Relaxed structures: amorphous SiO2/HfO2 with an oxide layer of 50% Ga and 50% Pr

Each slab has the added oxide between SiO2 below and HfO2 above. Learned potentials melted, quenched and relaxed it. DFT then relaxed only its middle, for up to 12 steps.

A slab (Ga4Hf24O108Pr4Si24), relaxed in r2SCAN:
164
Lattice="10.5 0 0 0 10.5 0 0 0 29" pbc="T T F"
O 7.549 8.555 5.32
O 9.002 6.321 5.501
O 10.416 8.448 5.457
O 5.518 10.246 5.664
O 6.22 2.295 5.851
Si 8.935 7.883 5.861
O 3.552 1.296 5.961
O 8.865 1.651 6.044
O 2.024 6.709 6.114
O 2.268 9.375 6.073
O 0.997 1.225 6.19
Si 5.123 1.172 6.341
O 8.237 4.099 6.311
O 0.493 4.634 6.26
Si 1.264 8.144 6.36
Si 6.49 9.203 6.399
Si 9.44 5.14 6.529
Si 2.34 0.419 6.595
Si 7.66 2.62 6.563
Si 10.136 1.412 7.014
Si 1.809 5.321 6.98
O 3.163 4.462 7.282
O 5.609 8.139 7.254
O 7.305 10.165 7.447
O 8.773 8.165 7.469
O 9.89 0.076 7.893
O 0.75 8.021 7.909
O 5.156 1.197 7.979
O 10.246 2.674 8.043
O 9.471 5.821 8.007
O 2.434 0.303 8.205
O 7.465 2.416 8.167
Si 8.641 9.618 8.171
O 1.423 5.681 8.533
O 5.323 3.706 8.68
Si 4.047 4.688 8.674
O 4.529 6.225 8.685
Si 0.167 6.698 8.706
Si 5.025 7.752 8.73
Si 6.013 2.256 8.876
O 3.753 8.69 9.146
Si 2.907 10.004 9.535
Si 9.98 2.912 9.67
O 8.426 9.215 9.729
O 6.087 8.084 9.876
O 8.925 4.064 10.139
O 3.332 4.332 10.058
O 7.999 6.463 10.094
O 0.903 3.411 10.217
O 0.043 7.162 10.208
O 3.804 0.536 10.405
O 6.11 1.714 10.401
Si 7.589 7.99 10.441
O 9.539 1.56 10.458
O 1.643 9.589 10.456
Si 2.058 4.168 10.999
Si 8.423 5.274 11.101
Si 5.085 0.782 11.325
O 1.665 5.602 11.641
Si 0.466 6.67 11.687
O 7.787 8.128 12.036
Si 1.298 9.569 12.048
O 5.673 10 12.044
Si 9.494 1.184 12.056
O 9.614 5.866 12.133
O 2.478 3.203 12.224
O 7.298 4.917 12.173
O 10.431 10.409 12.312
O 0.905 7.999 12.498
O 7.991 0.809 12.6
O 4.742 1.807 12.575
O 9.771 2.543 12.897
O 2.485 10.099 12.932
Ga 7.219 9.63 12.953
Si 3.765 2.994 13.135
Pr 7.056 3.009 13.389
O 4.742 4.23 13.46
Pr 8.22 6.573 14.265
O 3.341 2.58 14.641
Ga 10.071 3.232 14.603
O 7.556 8.946 14.586
O 8.578 4.187 14.679
O 10.415 6.432 14.717
Pr 3.26 0.194 14.944
Ga 1.094 7.602 15.225
O 4.71 8.965 15.203
O 5.562 5.842 15.429
O 0.794 2.409 15.516
O 6.014 2.812 15.521
Hf 4.489 4.062 15.587
O 1.439 9.314 15.568
Ga 4.398 7.279 15.677
O 2.621 6.686 15.928
Pr 6.721 9.401 16.707
O 7.99 7.199 16.939
O 7.843 0.917 17.143
O 2.701 4.086 17.056
O 2.487 0.706 17.224
O 5.157 0.806 17.237
O 0.388 7.602 17.312
O 0.077 4.207 17.401
O 7.74 4.155 17.413
O 5.236 7.473 17.382
O 10.466 0.686 17.465
Hf 1.221 2.403 17.515
O 5.228 4.206 17.503
Hf 6.585 2.389 17.604
Hf 1.359 5.752 17.568
Hf 1.171 9.599 17.586
Hf 6.664 5.849 17.735
O 2.817 9.171 18.641
O 8.125 9.287 18.722
Hf 3.972 0.635 18.802
Hf 9.241 7.605 18.775
Hf 9.029 0.639 18.864
Hf 9.162 4.118 18.913
O 2.843 5.989 18.866
O 2.753 2.41 19.03
Hf 3.858 4.094 18.952
Hf 4.125 7.706 19.018
O 7.987 2.391 19.19
O 8.071 5.957 19.199
O 5.282 2.379 19.318
O 0.039 2.453 19.297
O 0.132 5.897 19.295
O 0.072 9.336 19.329
O 5.362 5.905 19.405
O 5.229 9.429 19.377
O 4.157 0.647 21.012
O 9.407 0.646 21.003
O 4.152 4.15 21.014
O 9.404 4.154 21.004
O 4.153 7.647 21.013
O 9.404 7.646 21.003
O 1.434 0.643 21.202
O 6.681 0.645 21.204
O 1.431 4.142 21.205
O 6.678 4.146 21.209
O 1.432 7.642 21.207
O 6.681 7.645 21.209
Hf 0.322 2.391 21.487
Hf 5.569 2.394 21.497
Hf 0.318 5.892 21.49
Hf 5.566 5.896 21.499
Hf 0.321 9.391 21.488
Hf 5.57 9.396 21.497
Hf 2.904 0.641 22.595
Hf 8.158 0.643 22.589
Hf 2.902 4.141 22.598
Hf 8.156 4.145 22.591
Hf 2.903 7.641 22.598
Hf 8.157 7.643 22.592
O 1.757 2.39 23.019
O 4.199 2.395 22.969
O 7.012 2.394 23.018
O 9.451 2.397 22.957
O 1.756 5.89 23.02
O 4.197 5.896 22.972
O 7.01 5.895 23.022
O 9.45 5.897 22.965
O 1.757 9.393 23.019
O 4.199 9.394 22.968
O 7.011 9.396 23.02
O 9.452 9.394 22.96

A slab (Ga4Hf24O108Pr4Si24), relaxed in r2SCAN:
164
Lattice="10.5 0 0 0 10.5 0 0 0 29" pbc="T T F"
O 5.884 4.93 5.225
O 6.747 2.186 5.311
O 7.482 9.965 5.377
O 4.007 6.961 5.509
O 6.456 7.503 5.523
O 4.28 2.982 5.674
O 2.08 8.963 5.717
O 2.395 1.121 5.793
O 1.597 6.34 5.846
Si 5.82 3.424 5.88
O 1.711 3.65 5.877
Si 5.43 6.338 5.952
Si 7.099 0.85 6.177
Si 2.645 7.499 6.199
O 8.898 7.745 6.235
Si 7.484 8.54 6.189
Si 2.865 2.581 6.314
O 9.919 5.189 6.296
Si 1.023 4.974 6.488
Si 1.762 10.338 6.548
O 0.201 0.15 6.877
O 5.765 0.5 7.077
Si 9.241 6.435 7.126
O 8.332 1.097 7.197
O 6.34 3.605 7.421
O 5.428 6.012 7.567
O 7.07 8.876 7.737
O 7.943 5.783 7.817
O 2.886 7.628 7.803
O 3.097 2.569 7.913
Si 9.657 0.679 8.007
O 2.472 10.2 7.991
O 1.308 4.886 8.09
Si 6.574 5.019 8.204
O 10.321 6.966 8.247
Si 6.027 9.979 8.327
Si 3.154 8.936 8.725
O 10.076 2.051 8.802
O 4.735 9.194 8.855
O 9.35 10.045 9.142
Si 0.494 5.742 9.199
Si 3.182 2.637 9.519
O 6.473 0.368 9.609
O 6.534 4.88 9.774
O 10.163 4.509 9.894
O 4.05 3.937 10.013
O 3.994 1.342 10.079
Si 0.094 2.932 10.064
O 1.706 2.743 10.17
O 2.541 8.795 10.185
O 1.319 6.486 10.357
Si 9.131 9.374 10.603
Si 5.491 1.09 10.72
Si 5.508 4.063 10.714
O 7.958 8.274 10.766
O 6.114 2.592 10.968
Si 1.455 7.955 11.02
O 0.049 8.732 11.048
O 9.929 2.389 11.439
O 8.772 10.499 11.763
O 5.505 5.064 11.992
O 5.438 0.244 12.06
Ga 7.676 7.184 12.19
O 9.026 6.05 12.354
Si 9.563 1.256 12.537
O 2.032 7.93 12.524
O 0.291 0.648 13.347
O 1.033 5.363 13.263
O 8.288 1.761 13.482
O 6.608 7.813 13.461
Si 5.198 4.666 13.55
Si 9.992 5.701 13.596
Pr 6.878 10.137 13.635
O 5.259 3.078 13.67
Ga 2.345 6.501 13.734
O 3.938 5.544 14.03
Pr 2.055 9.869 14.142
O 9.378 4.392 14.392
Hf 7.119 2.998 14.591
O 6.447 5.045 14.559
O 10.075 6.992 14.645
O 2.852 7.679 15.014
O 4.889 9.608 15
O 3.252 1.252 15.139
O 6.045 1.329 15.327
Pr 5.115 7.264 15.434
Si 4.626 0.565 15.694
O 8.214 9.213 15.937
O 0.903 9.425 16.106
O 8.092 3.063 16.297
Hf 9.874 8.11 16.268
Hf 9.745 4.496 16.364
O 1.238 4.792 16.816
O 8.81 6.158 16.853
Pr 2.559 2.649 17.113
O 4.116 0.314 17.261
O 3.899 4.605 17.503
O 0.983 7.55 17.748
O 3.59 7.714 17.659
O 6.343 7.687 17.652
Hf 7.524 9.577 17.829
O 6.503 0.865 17.869
O 9.913 3.22 17.896
O 1.478 0.789 17.955
Hf 2.508 6.005 18.047
Hf 2.208 9.411 17.966
O 6.802 4.33 18.137
O 8.947 0.521 18.245
Hf 7.827 2.409 18.301
O 9.017 8.315 18.318
Ga 7.625 6.042 18.35
O 3.965 2.487 19.006
Hf 5.085 4.257 19.24
Hf 5.002 0.77 19.255
Hf 5.003 7.788 19.297
Hf 0.035 1.035 19.355
O 9.222 5.701 19.419
O 3.755 9.556 19.438
Hf 10.37 7.402 19.451
O 3.943 6.013 19.567
Ga 10.117 3.985 19.658
O 0.918 9.441 19.659
O 6.414 9.464 19.69
O 6.334 2.477 19.822
O 1.141 2.696 19.817
O 1.305 5.955 19.752
O 6.451 6.205 19.811
O 8.989 2.484 19.974
O 0.02 0.78 21.446
O 5.271 0.777 21.448
O 0.018 7.766 21.446
O 5.269 7.767 21.444
O 0.016 4.267 21.457
O 5.267 4.267 21.45
O 2.545 0.77 21.637
O 7.795 0.774 21.645
O 2.541 7.764 21.635
O 7.792 7.772 21.642
O 2.541 4.266 21.651
O 7.792 4.271 21.654
Hf 1.425 2.517 21.936
Hf 6.676 2.521 21.938
Hf 1.424 6.014 21.936
Hf 6.677 6.02 21.933
Hf 1.429 9.518 21.924
Hf 6.679 9.522 21.932
Hf 4.011 0.767 23.028
Hf 9.264 0.771 23.031
Hf 4.012 4.265 23.033
Hf 9.26 4.269 23.04
Hf 4.009 7.765 23.023
Hf 9.261 7.77 23.029
O 0.052 2.517 23.41
O 5.301 2.519 23.408
O 0.051 6.022 23.407
O 5.3 6.019 23.4
O 0.052 9.522 23.391
O 2.862 9.515 23.449
O 5.3 9.518 23.395
O 2.861 2.513 23.462
O 8.113 2.52 23.467
O 2.862 6.02 23.459
O 8.111 6.025 23.461
O 8.113 9.521 23.46

A slab (Ga4Hf24O108Pr4Si24), relaxed in r2SCAN:
164
Lattice="10.5 0 0 0 10.5 0 0 0 29" pbc="T T F"
O 0.84 8.941 5.235
O 9.098 7.178 5.477
O 3.725 9.862 5.498
O 5.346 7.885 5.554
O 8.989 4.465 5.74
O 6.382 10.398 5.689
O 1.665 0.791 5.802
O 8.192 1.866 5.895
O 4.191 5.452 5.931
Si 2.143 9.735 5.939
O 2.261 3.598 5.966
O 6.791 5.821 5.955
Si 9.937 8.491 6.014
Si 5.168 9.394 6.122
O 8.937 9.77 6.104
Si 8.383 5.905 6.224
Si 7.77 0.373 6.403
Si 5.375 6.476 6.353
Si 1.586 2.216 6.564
Si 9.028 3.075 6.591
O 0.037 2.566 6.77
Si 2.922 4.879 6.758
O 1.899 6.135 6.997
O 2.336 8.826 7.3
O 10.449 7.977 7.469
O 8.534 5.994 7.849
Si 1.474 7.513 7.777
O 5.347 9.317 7.75
O 5.153 6.781 7.95
O 7.542 0.557 7.998
O 2.355 1.893 7.95
O 8.458 3.424 8.089
O 3.437 4.273 8.189
Si 5.214 8.133 8.865
Si 2.932 2.97 9.004
Si 8.52 4.809 8.96
O 1.603 7.35 9.374
Si 7.254 10.206 9.385
O 6.736 8.627 9.47
O 4.297 2.449 9.725
O 9.875 4.883 9.765
O 7.185 4.96 9.865
O 4.263 8.152 10.112
O 6.125 0.563 10.171
O 1.852 3.063 10.247
O 8.582 10.386 10.271
Si 4.812 1.287 10.699
O 3.645 0.151 10.796
Si 1.132 7.701 10.896
O 10.472 8.816 10.912
O 0.272 0.985 11.284
Si 3.764 9.123 11.299
Si 9.742 10.197 11.369
Si 1.037 2.414 11.55
Si 6.9 4.979 11.452
Ga 10.069 5.125 11.513
O 0.875 6.353 11.723
O 2.385 8.411 11.668
O 5.42 5.361 11.873
O 7.245 3.486 12.038
O 8.29 5.854 12.024
O 5.183 1.839 12.186
O 0.096 3.547 12.184
O 2.183 2.124 12.706
O 4.512 9.14 12.745
O 9.074 10.036 12.852
Si 6.286 2.699 13.059
Pr 3.551 4.695 13.134
Si 8.264 6.713 13.514
O 6.967 7.605 13.482
O 1.347 9.479 13.684
O 9.651 7.484 13.767
Pr 6.69 9.818 13.829
Ga 1.726 0.842 13.932
O 3.128 6.687 13.898
O 7.107 1.722 14.055
O 5.45 3.57 14.15
Hf 3.101 8.556 14.152
O 8.266 5.433 14.495
Hf 10.009 9.284 14.598
O 0.115 1.006 14.757
O 3.137 0.214 14.915
O 2.133 4.7 15.342
O 8.199 9.326 15.463
O 9.44 3.336 15.627
Hf 6.287 2.392 15.912
Si 8.652 4.708 15.868
O 4.234 8.515 15.857
O 5.918 0.36 16.029
O 0.838 7.858 15.981
Ga 0.98 5.965 16.116
O 4.244 2.435 16.187
O 7.16 4.316 16.449
Hf 10.117 1.758 16.572
Hf 4.05 0.149 16.677
O 9.721 5.625 16.725
O 10.333 10.092 16.794
Hf 3.058 3.845 16.939
O 8.147 1.491 17.164
O 1.442 2.586 17.218
Si 0.605 8.774 17.401
O 4.698 5.331 17.614
Hf 4.88 7.503 17.575
O 1.872 5.615 17.733
Pr 7.797 9.53 17.699
O 2.102 9.165 17.848
O 6.761 7.425 17.863
O 6.062 2.592 17.977
O 4.856 9.459 18.193
Ga 6.336 4.524 18.253
O 9.919 8.112 18.296
O 3.355 1.078 18.378
O 10.01 1.945 18.809
O 8.169 4.301 18.84
O 3.309 3.552 19.04
Hf 8.028 2.3 19.155
Hf 1.53 2.213 19.267
Pr 9.842 5.912 19.281
O 3.908 7.397 19.37
Hf 2.755 5.751 19.541
Hf 4.875 2.03 19.634
Hf 3.189 9.62 19.611
O 6.747 0.841 19.738
O 1.48 0.344 20.004
O 6.001 3.797 20.037
O 1.038 4.12 19.977
O 1.323 7.071 19.995
O 4.304 0.397 20.566
O 2.645 2.171 21.601
O 7.893 2.182 21.592
O 2.647 5.677 21.599
O 7.897 5.668 21.592
O 2.643 9.174 21.6
O 7.891 9.17 21.591
O 0.119 2.176 21.787
O 5.367 2.176 21.787
O 0.122 5.676 21.791
O 5.37 5.674 21.785
O 0.117 9.175 21.786
O 5.366 9.176 21.788
Hf 1.236 0.425 22.082
Hf 6.483 0.425 22.075
Hf 1.239 3.925 22.083
Hf 6.49 3.925 22.078
Hf 1.238 7.426 22.084
Hf 6.485 7.425 22.074
Hf 3.904 2.173 23.183
Hf 9.152 2.174 23.176
Hf 3.907 5.673 23.181
Hf 9.151 5.672 23.178
Hf 3.901 9.173 23.183
Hf 9.15 9.173 23.175
O 7.86 0.426 23.54
O 7.861 7.422 23.544
O 2.61 0.423 23.554
O 5.053 0.425 23.607
O 10.3 0.424 23.604
O 2.615 3.926 23.553
O 5.057 3.924 23.605
O 7.863 3.927 23.553
O 10.304 3.923 23.606
O 2.613 7.426 23.556
O 5.055 7.423 23.604
O 10.302 7.426 23.608

A slab (Ga4Hf24O108Pr4Si24), relaxed in r2SCAN:
164
Lattice="10.5 0 0 0 10.5 0 0 0 29" pbc="T T F"
O 9.739 0.756 5.18
O 1.187 9.284 5.31
O 9.006 8.667 5.508
O 8.738 3.546 5.607
O 8.251 6.157 5.592
Si 10.173 9.781 5.766
O 3.973 8.956 5.909
O 6.047 0.08 6.025
O 2.245 6.961 5.967
Si 9.345 2.083 6.091
O 5.645 2.652 6.117
O 3.972 4.904 6.116
O 6.487 8.022 6.178
Si 2.411 8.58 6.182
Si 8.047 7.609 6.305
Si 8.325 4.835 6.529
O 3.032 2.526 6.635
Si 5.438 9.182 6.585
Si 4.377 3.445 6.748
Si 6.451 1.424 6.829
O 0.265 2.458 6.757
Si 2.793 5.747 6.895
O 8.058 1.578 6.951
Si 1.647 2.975 7.389
O 1.712 4.614 7.367
O 6.914 4.845 7.376
O 10.213 9.863 7.387
O 9.506 5.06 7.641
O 2.159 9.079 7.718
O 8.411 7.379 7.914
O 3.34 6.514 8.208
O 5.422 9.258 8.228
O 4.755 3.789 8.309
O 0.404 7.352 8.311
Si 0.667 8.96 8.331
O 5.941 1.275 8.362
Si 9.608 6.411 8.54
O 1.731 2.239 8.819
Si 6.05 4.673 8.757
Si 6.202 10.346 9.134
O 7.766 9.952 9.268
O 5.592 6.05 9.457
O 7.028 3.685 9.633
Si 4.06 6.616 9.655
O 0.04 9.61 9.727
O 9.007 1.566 9.893
O 9.507 6.012 10.09
Si 9.113 10.415 10.119
O 3.986 8.157 10.161
Si 1.697 2.745 10.372
Si 7.935 2.656 10.531
O 0.721 4.045 10.625
O 5.494 10.301 10.606
O 3.196 3.051 10.911
O 3.42 5.794 10.872
O 1.248 1.429 11.21
Si 9.945 4.894 11.239
Si 4.402 9.256 11.239
O 8.792 3.741 11.41
O 8.876 9.906 11.633
O 7.093 1.954 11.68
O 3.184 10.088 11.853
Si 2.725 6.036 12.342
O 1.581 7.112 12.259
Si 2.07 0.687 12.407
O 5.352 8.572 12.413
Si 3.508 3.278 12.517
O 9.81 5.646 12.625
Pr 10.018 7.963 12.842
O 5.007 3.584 12.899
O 2.513 4.531 12.935
Pr 7.077 10.49 12.997
O 2.952 1.846 13.198
O 0.946 10.38 13.205
Pr 7.2 3.864 13.424
O 6.553 6.229 13.413
O 3.83 6.71 13.409
Si 5.36 7.259 13.471
O 8.043 8.725 14.195
O 7.098 1.745 14.419
O 5.366 7.999 14.937
O 0.583 8.386 14.898
Ga 0.63 10.276 15.041
Pr 3.012 8.198 15.54
O 9.63 0.599 15.616
O 1.485 2.552 15.639
O 2.388 10.433 15.57
O 8.953 3.66 15.685
O 8.974 6.566 15.716
Hf 7.266 7.736 15.738
Ga 6.361 1.779 16.04
Ga 10.235 2.368 16.066
O 5.157 3.195 16.107
O 4.979 0.515 16.208
Hf 3.159 1.735 16.231
Ga 10.477 7.41 16.399
O 1.623 6.507 16.548
O 6.667 5.955 16.701
Hf 8.687 5.014 17.149
O 7.208 9.074 17.223
O 7.278 1.118 17.543
O 3.929 8.809 17.534
O 10.447 8.975 17.467
O 3.339 3.682 17.644
Hf 5.31 4.654 17.567
O 0.098 4.129 17.747
O 10.432 1.472 17.792
O 7.169 3.788 17.84
Hf 1.908 5.138 18.031
Hf 5.487 10.056 18.001
Hf 9.026 10.46 17.958
O 2.953 1.144 18.083
O 3.974 6.117 18.177
O 9.708 6.529 18.166
O 5.364 1.257 19.227
Hf 7.119 2.408 19.317
Hf 3.639 2.478 19.333
Hf 10.354 2.762 19.316
Hf 3.465 7.847 19.276
Hf 0.09 7.944 19.31
O 1.723 6.513 19.421
O 8.779 1.311 19.569
O 5.257 3.824 19.568
O 9.051 9.229 19.64
O 1.798 3.577 19.729
O 1.833 9.027 19.719
O 5.128 9.019 19.721
O 8.764 3.877 19.764
O 0.023 2.624 21.402
O 3.548 2.625 21.404
O 7.036 2.623 21.407
O 0.038 7.875 21.4
O 3.558 7.877 21.397
O 7.048 7.874 21.402
O 0.04 5.15 21.6
O 3.546 5.152 21.601
O 7.042 5.153 21.606
O 0.039 10.403 21.593
O 3.543 10.404 21.591
O 7.042 10.404 21.599
Hf 1.79 4.044 21.884
Hf 5.293 4.039 21.893
Hf 8.787 4.038 21.89
Hf 1.792 9.294 21.877
Hf 5.294 9.29 21.881
Hf 8.789 9.289 21.883
Hf 0.035 1.376 22.985
Hf 3.54 1.375 22.985
Hf 7.038 1.376 22.992
Hf 0.044 6.628 22.986
Hf 3.548 6.63 22.985
Hf 7.046 6.63 22.992
O 1.799 7.928 23.349
O 1.789 0.235 23.403
O 5.285 0.229 23.408
O 8.79 0.23 23.41
O 1.782 2.674 23.352
O 5.287 2.672 23.37
O 8.781 2.673 23.368
O 1.794 5.488 23.409
O 5.293 5.484 23.417
O 8.797 5.482 23.414
O 5.298 7.926 23.36
O 8.794 7.925 23.363

A slab (Ga4Hf24O108Pr4Si24), relaxed in r2SCAN:
164
Lattice="10.5 0 0 0 10.5 0 0 0 29" pbc="T T F"
O 8.508 2.124 5.384
O 2.84 7.321 5.434
O 8 7.351 5.395
O 0.157 7.94 5.351
O 0.565 1.267 5.538
O 2.162 9.77 5.548
O 5.884 2.443 5.623
O 5.411 6.386 5.599
O 9.048 9.944 5.749
O 3.276 1.653 5.755
O 7.429 4.682 5.752
Si 1.643 8.293 5.931
Si 9.534 1 6.017
Si 9.2 8.319 6.001
Si 7.337 3.072 6.057
Si 6.974 6.236 6.07
Si 1.981 0.748 6.163
Si 3.934 6.487 6.293
O 3.195 5.057 6.518
Si 4.66 1.943 6.573
O 4.979 0.571 7.389
O 1.437 8.235 7.528
O 9.583 1.3 7.62
O 9.196 7.953 7.603
O 7.467 2.858 7.665
O 4.41 3.12 7.662
O 7.012 6.582 7.672
O 4.149 7.168 7.735
O 1.915 0.639 7.809
Si 3.121 4.091 7.806
O 1.792 3.168 7.938
O 7.395 0.229 8.235
Si 8.22 1.629 8.423
Si 5.835 0.018 8.642
Si 8.152 7.243 8.632
Si 1.863 1.843 8.901
O 5.52 8.977 8.88
O 3.168 5.013 9.121
Si 4.39 7.88 9.129
Si 1.432 8.372 9.126
O 9.124 6.011 9.237
O 1.016 6.93 9.686
O 2.995 8.573 9.656
O 0.469 9.485 9.805
O 3.115 2.096 9.94
O 5.462 0.804 9.98
O 0.682 1.541 9.951
O 8.257 2.03 9.964
O 7.617 7.882 10.013
O 4.881 6.726 10.172
Si 10.269 6.185 10.389
Si 3.859 5.501 10.491
Si 0.489 0.222 10.915
O 4.416 4.112 11.135
O 0.281 4.894 11.209
Si 3.54 2.744 11.368
Si 8.313 1.608 11.515
O 2.804 6.157 11.524
Si 8.038 7.225 11.492
O 9.675 7.255 11.497
Si 5.426 0.498 11.55
O 7.643 5.63 11.597
O 9.564 0.591 11.671
O 4.839 9.576 12.012
O 1.618 10.357 11.979
O 6.955 0.814 12.065
O 4.506 1.7 12.199
O 2.297 3.131 12.345
O 8.222 2.97 12.393
Ga 1.676 4.935 12.375
O 7.425 8.086 12.656
Pr 2.567 8.371 12.729
Si 7.731 4.543 12.807
Ga 5.843 8.577 13.309
O 6.219 4.307 13.355
O 4.578 7.299 13.647
O 8.827 4.978 13.893
O 2.378 5.357 14.03
Pr 6.276 2.099 14.374
O 6.129 9.948 14.472
Hf 4.692 5.395 14.57
O 1.317 8.542 14.655
Pr 2.112 2.916 14.862
O 4.354 3.357 14.998
O 9.037 10.274 15.197
Ga 9.226 4.147 15.482
O 6.394 5.793 15.453
Ga 0.242 9.774 15.59
O 8.11 2.714 15.731
O 0.526 4.267 15.668
O 1.116 0.954 16.034
Hf 7.369 9.661 16.009
O 7.945 7.772 16.102
Pr 1.335 6.633 16.229
O 3.748 6.096 16.258
O 6.15 1.142 16.499
Si 7.449 6.319 16.553
O 8.73 5.331 16.865
O 10.475 8.64 17.113
O 5.796 8.858 17.341
O 2.75 3.103 17.456
O 2.761 8.142 17.6
Hf 7.761 2.026 17.675
O 6.189 3.445 17.691
Hf 4.556 7.219 17.745
O 9.795 2.666 17.81
Hf 1.156 1.744 17.909
Hf 4.667 1.972 17.89
O 6.475 6.34 17.884
O 8.167 10.444 17.959
O 3.131 0.633 18.231
O 1.02 5.378 18.486
Hf 9.808 9.163 18.907
O 0.701 0.154 18.977
O 5.971 0.961 18.996
Hf 2.706 4.389 19.128
Hf 9.753 4.375 19.074
O 4.319 5.672 19.082
Hf 2.543 9.404 19.106
Hf 6.387 9.56 19.129
Hf 6.421 4.725 19.221
O 7.948 3.019 19.53
O 8.226 5.508 19.496
O 1.1 3.047 19.628
O 4.37 3.071 19.589
O 8.015 8.431 19.606
O 4.507 8.526 19.556
O 0.949 8.208 19.653
O 2.746 4.239 21.25
O 6.244 4.246 21.247
O 9.745 4.24 21.245
O 2.747 9.488 21.249
O 6.245 9.495 21.245
O 9.742 9.491 21.246
O 2.744 1.71 21.441
O 6.244 1.718 21.439
O 9.745 1.713 21.441
O 2.744 6.96 21.443
O 6.244 6.968 21.446
O 9.745 6.963 21.436
Hf 0.996 2.827 21.731
Hf 4.494 2.831 21.731
Hf 7.995 2.832 21.728
Hf 0.995 8.077 21.728
Hf 4.493 8.08 21.733
Hf 7.995 8.082 21.729
Hf 2.744 0.241 22.833
Hf 6.244 0.245 22.829
Hf 9.743 0.242 22.831
Hf 2.744 5.491 22.834
Hf 6.244 5.494 22.834
Hf 9.744 5.493 22.828
O 0.994 4.197 23.202
O 4.495 4.199 23.206
O 7.995 4.199 23.202
O 0.993 9.447 23.2
O 4.495 9.449 23.206
O 7.994 9.449 23.204
O 0.994 1.389 23.26
O 4.493 1.39 23.257
O 7.993 1.392 23.255
O 0.991 6.639 23.257
O 4.492 6.64 23.261
O 7.997 6.642 23.256

A slab (Ga4Hf24O108Pr4Si24), relaxed in r2SCAN:
164
Lattice="10.5 0 0 0 10.5 0 0 0 29" pbc="T T F"
O 2.934 7.616 5.132
O 2.021 5.082 5.285
O 2.283 10.496 5.5
O 10.009 3.853 5.651
O 4.697 5.555 5.69
Si 3.159 6.142 5.816
O 1.854 2.555 5.905
O 7.084 4.106 5.906
Si 2.674 8.983 6.013
Si 1.091 3.98 6.083
O 6.705 0.15 6.264
Si 2.622 1.268 6.484
O 4.266 1.364 6.471
Si 8.585 3.684 6.497
O 9.384 10.019 6.46
Si 6.032 5.204 6.58
O 4.204 9.258 6.591
O 8.49 2.088 6.841
O 6.965 6.523 6.833
O 1.292 8.655 6.845
Si 5.177 0.056 6.87
Si 8.154 0.487 6.991
O 9.471 7.399 7.064
Si 10.236 8.835 7.256
O 2.877 6.383 7.403
O 1.141 4.42 7.65
O 8.774 4.814 7.677
Si 8.352 6.4 7.696
O 2.164 1.002 8.043
O 5.543 4.683 8.053
O 5.476 10.496 8.433
Si 2.068 5.465 8.466
O 8.065 0.122 8.569
O 10.206 9.215 8.837
O 10.312 1.411 9.104
O 3.232 4.719 9.285
O 8.177 6.801 9.274
Si 9.469 0.063 9.412
Si 4.809 4.462 9.434
Si 1.401 1.227 9.468
O 1.128 5.986 9.719
Si 5.242 10.131 9.977
O 5.069 3.031 10.067
O 1.992 2.508 10.239
O 4.662 8.655 10.163
O 1.452 10.4 10.366
O 5.33 5.57 10.482
O 4.066 0.509 10.715
O 6.553 0.05 10.832
Ga 3.657 2.252 10.855
Si 8.39 7.009 10.857
O 9.162 10.473 10.989
Si 0.656 5.934 11.274
O 9.94 6.979 11.324
O 7.748 8.343 11.449
Pr 2.843 9.083 11.406
Si 7.781 9.951 11.648
O 7.649 5.808 11.705
Si 6.049 5.755 11.872
O 0.161 4.623 12.143
O 1.936 6.634 12.106
O 5.381 7.075 12.461
O 3.803 2.67 12.701
O 0.734 2.2 12.838
O 5.747 4.552 12.983
O 4.834 9.627 13.119
O 7.757 10.362 13.193
O 2.31 0.043 13.304
Si 10.374 3.492 13.308
O 8.848 2.891 13.643
Si 4.332 3.916 13.555
Si 2.492 6.481 13.642
Si 5.081 8.15 13.613
Si 1.129 0.971 13.77
O 3.208 5.049 13.832
O 3.543 7.631 14.06
O 10.331 0.158 14.325
Ga 8.506 0.987 14.335
Pr 4.208 0.888 14.498
O 1.271 6.642 14.647
O 6.231 7.96 14.709
O 0.422 4.016 14.756
O 4.731 3.311 14.99
Pr 7.089 3.67 15.169
O 6.705 1.26 15.287
O 1.686 1.535 15.303
O 6.031 5.461 16.117
O 8.762 6.32 16.135
O 9.079 1.286 16.152
O 4.552 9.59 16.189
Ga 1.116 3.296 16.282
Hf 0.244 6.801 16.277
Hf 6.898 7.209 16.347
Hf 0.346 0.219 16.416
O 10.359 8.777 16.453
Hf 6.167 0.184 16.98
O 4.594 1.442 17.012
O 7.545 9.131 16.992
Pr 3.976 5.399 17.144
O 8.257 3.732 17.284
O 0.481 4.903 17.352
O 2.626 3.49 17.524
O 2.217 7.328 17.461
O 0.405 2.268 17.673
O 5.097 7.376 17.762
Hf 3.537 8.995 17.783
O 1.931 10.322 17.826
Hf 8.797 1.991 18.076
O 9.735 0.111 18.218
Hf 8.879 5.338 18.325
O 10.113 7.025 18.289
Ga 4.06 2.467 18.352
O 7.613 6.958 18.405
Hf 9.018 8.74 18.399
O 7.074 1.13 18.554
O 5.106 4.026 18.675
O 5.273 9.695 18.857
Hf 1.226 3.807 19.254
Hf 1.361 7.139 19.412
Hf 0.79 0.393 19.599
O 2.556 5.361 19.56
Hf 6.074 7.727 19.567
O 0.375 8.892 19.583
O 2.167 2.005 19.739
O 3.127 8.387 19.763
O 9.838 2.037 19.897
O 7.794 4.695 19.898
O 10.299 5.187 19.891
O 7.728 9.259 19.873
O 4.7 1.776 19.957
Hf 6.084 0.339 20.544
Hf 5.959 3.99 20.526
O 5.166 6.061 20.609
O 6.981 2.288 21.024
O 7.537 7.137 21.08
O 5.519 8.668 21.291
O 1.992 10.477 21.29
O 1.627 3.833 21.415
O 1.846 7.092 21.429
O 10.003 10.452 21.413
Hf 3.204 1.84 21.552
Hf 8.809 1.698 21.704
O 4.252 3.659 21.704
Hf 3.146 5.453 21.729
Hf 8.842 5.52 21.669
O 9.889 7.31 21.667
Hf 3.434 8.877 21.738
O 9.498 3.616 21.908
O 4.43 0.301 21.976
O 7.502 0.114 22.072
Hf 8.505 8.82 22.074
O 6.933 5.033 22.449
Hf 6.06 6.897 22.528
O 4.064 7.044 22.79
Hf 0.81 0.05 23.002
Hf 0.634 3.665 23.109
Hf 0.749 7.203 23.128
O 2.023 1.882 23.214
O 10.018 1.7 23.396
O 2.015 5.308 23.437
O 10.039 5.491 23.449
O 2.103 8.928 23.368
O 7.335 8.024 23.479
O 10.076 8.96 23.553
